Relaxed point defects in Sc4SeS3 (Cmmm)

Each is one defect in a periodic cell, named by the atoms that it adds and removes. Nearby atoms may have rearranged, and its site needn't be the most stable one. Unless it was free, the lattice is the bulk crystal's, which may come from another functional.

One interstitial He atom (HeS18Sc24Se6), relaxed in r2SCAN with the lattice free:
49
Lattice="7.5199 0 -7.4598 -11.2791 5.2895 0.0008 22.5582 -0.0001 -0.0016" pbc="T T T"
Sc 7.526 2.5 -5.597
Sc 22.562 2.499 -5.611
Sc 11.24 2.749 -5.581
Sc 18.849 2.745 -5.59
Sc 3.762 2.775 -5.596
S -3.747 5.268 -5.591
Se -0.005 5.267 -5.596
S 3.759 5.274 -5.617
Se 7.528 5.266 -5.599
S 11.279 5.269 -5.6
Se 26.326 0.039 -5.543
Sc 15.039 2.472 -5.548
Sc 16.739 0.003 -3.76
S 13.163 2.631 -3.751
Sc 2.054 5.279 -3.752
Sc 5.826 0.003 -3.714
S 1.867 2.633 -3.745
S 5.637 2.645 -3.73
S 9.402 2.631 -3.723
S 16.928 2.645 -3.744
S 20.698 2.633 -3.73
Sc -2.046 5.279 -3.721
Sc 9.58 5.274 -3.744
Sc 12.985 5.274 -3.731
Se 18.797 0.039 -1.933
Sc 0.003 2.499 -1.863
Sc 7.527 2.472 -1.927
Sc 15.039 2.5 -1.878
Sc 3.717 2.745 -1.885
Sc 11.326 2.749 -1.893
Sc -3.755 2.775 -1.877
Se -7.521 5.266 -1.874
S -3.752 5.274 -1.856
Se 0.013 5.267 -1.877
S 3.754 5.268 -1.881
S 11.286 5.269 -1.874
Sc 16.712 0.012 -0.008
Sc 20.892 0.012 -0.008
S -1.876 2.624 -0.002
S 1.867 2.635 -0.003
S 5.523 2.568 -0.008
S 9.523 2.568 -0.006
S 13.178 2.635 -0.011
S 16.921 2.624 -0.013
He 7.523 3.816 -0.007
Sc -5.478 5.245 -0.007
Sc -2.035 5.245 -0.006
Sc -9.561 5.282 -0.009
Sc 2.049 5.282 -0.004

One interstitial H atom (HS24Sc32Se8), relaxed in r2SCAN with the lattice free:
65
Lattice="-7.4677 0 -7.4821 0 -10.5708 7.4821 -14.9353 -21.1416 14.9643" pbc="T T T"
Sc -7.429 -2.516 -5.583
Sc -9.459 -5.303 -3.67
Sc -11.199 -7.812 -1.868
Se -7.42 -5.288 -1.846
Sc -13.252 -10.54 -0.005
Sc -9.145 -10.54 -0.005
S -9.322 -7.922 -0.005
Sc -5.321 -5.211 -0.005
H -3.731 -4.013 -0.005
Se -11.199 -10.598 1.849
Sc -14.969 -13.087 1.9
S -7.445 -10.574 1.863
Sc -7.445 -8.064 1.865
Sc -3.731 -7.872 1.882
S -3.731 -5.377 2.005
S -13.043 -13.234 3.701
S -9.354 -13.234 3.701
Sc -9.158 -10.585 3.722
Sc -5.772 -10.585 3.75
Sc -12.939 -15.874 3.813
S -5.603 -7.947 3.756
Sc -18.667 -18.443 5.59
Se -14.978 -15.858 5.636
S -11.199 -15.869 5.625
Sc -11.199 -13.362 5.597
Sc -7.502 -13.087 5.572
S -7.485 -10.574 5.608
Se -3.731 -10.598 5.623
Sc -20.679 -21.132 7.477
Sc -16.654 -21.132 7.477
S -16.82 -18.477 7.477
S -13.076 -18.493 7.477
Sc -12.896 -15.863 7.477
Sc -9.502 -15.863 7.477
S -9.343 -13.214 7.477
S -5.712 -13.143 7.477
Sc -3.731 -13.411 9.247
S -14.952 -21.145 9.345
Sc -14.953 -18.634 9.347
Sc -11.199 -18.383 9.339
S -11.199 -15.869 9.329
Se -7.42 -15.858 9.318
Se -18.667 -21.171 9.362
Sc -9.459 -15.874 11.141
Sc -16.626 -21.156 11.232
Sc -13.24 -21.156 11.204
S -13.071 -18.518 11.197
S -9.327 -18.518 11.197
S -20.511 -23.804 11.253
S -16.822 -23.804 11.253
S -18.667 -26.519 12.948
Sc -14.896 -23.658 13.054
Se -11.199 -21.171 13.073
S -14.913 -21.145 13.091
Sc -7.486 -18.634 13.089
Sc -18.667 -23.982 13.189
S -20.513 -29.047 14.959
Sc -17.077 -26.352 14.959
S -13.055 -23.784 14.959
S -16.686 -23.714 14.959
Se -14.978 -26.429 16.8
Sc -11.199 -23.933 16.839
Sc -12.939 -26.445 18.623
S -16.794 -29.089 18.721
Sc -14.912 -29.205 20.571

One interstitial N atom (NS24Sc32Se8), relaxed in r2SCAN with the lattice free:
65
Lattice="-7.5022 0 -7.4972 0 -10.6183 7.4972 -15.0043 -21.2365 14.9944" pbc="T T T"
Sc -11.314 -7.829 -1.959
Se -7.502 -5.358 -1.846
Sc -7.502 -8.201 -1.679
Sc -9.101 -10.581 -0.014
N -7.502 -9.356 -0.014
S -9.645 -7.777 -0.014
Sc -5.404 -5.239 -0.014
Sc -7.502 -8.201 1.651
Sc -15.004 -13.163 1.835
Se -11.184 -10.617 1.824
Sc -3.69 -7.829 1.93
S -3.706 -5.302 1.865
S -7.502 -10.837 2.136
S -13.123 -13.314 3.698
S -5.666 -8.004 3.673
S -9.383 -13.314 3.77
Sc -2.046 -5.351 3.775
Sc -9.28 -10.644 3.883
Sc -5.724 -10.644 3.883
Sc -18.694 -18.447 5.539
Se -15.004 -16.003 5.573
S -11.298 -15.921 5.604
Sc -11.313 -13.401 5.638
Sc -7.502 -13.163 5.634
Se -3.682 -10.617 5.644
S -7.502 -10.654 5.651
Sc -20.907 -21.2 7.483
S -16.854 -18.578 7.483
S -13.154 -18.578 7.483
Sc -13.006 -15.896 7.483
Sc -9.6 -15.857 7.483
S -9.402 -13.253 7.483
S -5.602 -13.253 7.483
Sc -5.79 -10.63 7.483
S -15.004 -21.273 9.315
Se -18.825 -21.235 9.322
Se -7.502 -15.976 9.315
Sc -3.692 -13.401 9.328
Sc -15.004 -18.771 9.391
Sc -11.314 -18.447 9.427
S -11.298 -15.921 9.362
Sc -16.783 -21.263 11.083
Sc -13.226 -21.263 11.083
S -16.885 -23.932 11.196
S -9.338 -18.622 11.17
Sc -9.549 -15.969 11.191
Sc -5.456 -15.969 11.191
S -20.625 -23.932 11.268
S -13.168 -18.622 11.293
S -15.004 -21.455 12.83
S -18.71 -26.539 13.101
Sc -18.696 -24.02 13.135
Se -11.323 -21.235 13.142
Sc -7.502 -18.771 13.072
Sc -15.004 -23.931 13.185
S -20.363 -29.014 14.98
Sc -17.003 -26.514 14.98
S -16.863 -23.883 14.98
S -13.145 -23.883 14.98
Sc -9.214 -21.248 14.98
Sc -11.313 -24.02 16.825
Sc -15.004 -23.931 16.776
Se -15.004 -26.621 16.89
S -16.841 -29.24 18.79
Sc -12.958 -26.587 18.769

One interstitial B atom (BS24Sc32Se8), relaxed in r2SCAN with the lattice free:
65
Lattice="-7.4757 -0.0005 -7.4447 0.0212 -10.6682 7.4223 -14.9461 -21.2802 14.8821" pbc="T T T"
Sc -9.508 -5.302 -3.739
S -5.635 -2.646 -3.739
Sc -11.211 -7.81 -1.902
Se -7.488 -5.287 -1.863
Sc -3.505 -2.61 -1.571
Sc -9.308 -10.524 0.014
S -5.632 -7.991 -0.011
S -9.366 -7.884 0.003
Sc -5.453 -5.38 0.001
B -2.179 -2.035 0.287
Sc -0.29 -2.489 1.648
Sc -11.214 -13.282 1.843
Sc -7.455 -8.028 1.842
Sc -3.765 -7.875 1.807
S -3.724 -5.273 1.834
Sc -14.958 -13.146 1.89
S -7.491 -10.599 1.852
Se -11.292 -10.514 1.912
S -13.073 -13.281 3.69
S -9.351 -13.295 3.71
Sc -5.775 -10.644 3.744
S -5.602 -8.003 3.696
S -1.883 -7.982 3.704
Sc -9.197 -10.63 3.754
Se -14.901 -16.126 5.496
Sc -7.476 -13.168 5.547
Se -3.768 -10.577 5.541
Sc -18.763 -18.551 5.615
S -11.211 -15.953 5.557
Sc -11.243 -13.423 5.554
S -7.484 -10.674 5.568
Sc -20.731 -21.221 7.429
S -16.831 -18.839 7.416
S -13.092 -18.629 7.422
Sc -12.927 -15.918 7.446
S -9.354 -13.31 7.432
S -5.619 -13.325 7.423
Sc -5.791 -10.665 7.407
Sc -9.535 -15.939 7.45
Se -18.707 -21.288 9.295
S -14.959 -21.292 9.271
Sc -14.993 -18.756 9.33
Sc -11.23 -18.421 9.314
S -11.238 -15.919 9.293
Se -7.466 -15.939 9.275
S -16.83 -23.952 11.146
Sc -13.277 -21.218 11.144
S -9.359 -18.627 11.15
Sc -9.515 -15.953 11.101
Sc -5.419 -16.036 11.118
Sc -16.669 -21.286 11.155
S -13.105 -18.591 11.162
Sc -14.856 -23.69 12.906
S -18.686 -26.614 12.983
Se -11.239 -21.313 12.998
S -14.995 -21.183 13.045
Sc -7.47 -18.846 12.967
S -16.354 -24.767 14.445
Sc -9.174 -21.356 14.828
Sc -16.974 -27.056 14.891
S -13.079 -23.92 14.864
Se -14.939 -26.653 16.733
Sc -11.212 -24.084 16.726
Sc -12.933 -26.633 18.542
Sc -14.924 -29.324 20.455

One interstitial F atom (FS24Sc32Se8), relaxed in r2SCAN with the lattice free:
65
Lattice="-7.5021 0.0093 -7.4861 -7.4891 -10.5775 0 -14.9782 -21.1551 14.9723" pbc="T T T"
Sc -11.314 -7.779 -5.731
Sc -7.511 -2.494 -5.67
Sc -13.342 -10.576 -3.809
Sc -9.56 -5.213 -3.763
S -13.083 -7.934 -3.737
S -18.722 -15.901 -1.888
Sc -15.022 -13.118 -1.888
Se -11.448 -10.705 -1.888
F -9.265 -9.21 -1.888
Sc -11.156 -7.852 -1.888
Se -7.538 -5.32 -1.888
Sc -9.182 -10.523 -0.091
S -20.572 -18.511 -0.039
Sc -17.049 -15.79 -0.013
S -13.148 -13.239 -0.009
Sc -13.342 -10.576 0.033
Sc -5.491 -5.318 -0.038
S -9.407 -7.771 0.237
Sc -11.234 -13.332 1.829
Se -11.205 -10.557 1.789
S -7.532 -10.577 1.82
S -3.773 -5.268 1.833
Se -14.99 -15.849 1.883
Sc -15 -13.071 1.894
Sc -7.451 -8.077 1.893
Sc -18.803 -18.356 1.956
Sc -20.703 -21.146 3.606
Sc -17.044 -15.838 3.744
S -13.096 -13.234 3.715
S -9.374 -13.199 3.712
Sc -9.202 -10.575 3.695
S -16.869 -18.502 3.757
Sc -12.928 -15.87 3.75
Sc -22.485 -23.819 5.598
S -22.225 -21.329 5.598
Se -18.713 -21.168 5.598
Sc -14.984 -18.653 5.598
Sc -18.786 -18.394 5.598
Se -14.986 -15.919 5.598
Sc -11.248 -13.384 5.598
S -7.518 -10.599 5.598
S -16.869 -18.502 7.439
Sc -12.928 -15.87 7.446
Sc -24.533 -26.415 7.452
S -20.585 -23.812 7.481
Sc -16.691 -21.152 7.501
S -9.374 -13.199 7.484
Sc -20.703 -21.146 7.59
Se -22.479 -26.426 9.313
Sc -14.94 -18.655 9.304
Sc -18.724 -23.91 9.368
S -15.022 -21.154 9.376
Se -18.694 -21.135 9.407
S -11.262 -15.846 9.363
S -24.385 -28.927 10.96
Sc -20.469 -26.473 11.234
S -20.637 -23.817 11.206
S -16.855 -23.769 11.234
S -13.151 -18.527 11.236
Sc -16.671 -21.101 11.287
Sc -22.438 -29.236 13.084
S -18.747 -26.465 13.084
Sc -18.721 -23.964 13.084
S -20.64 -29.104 14.932
S -16.855 -23.769 14.934
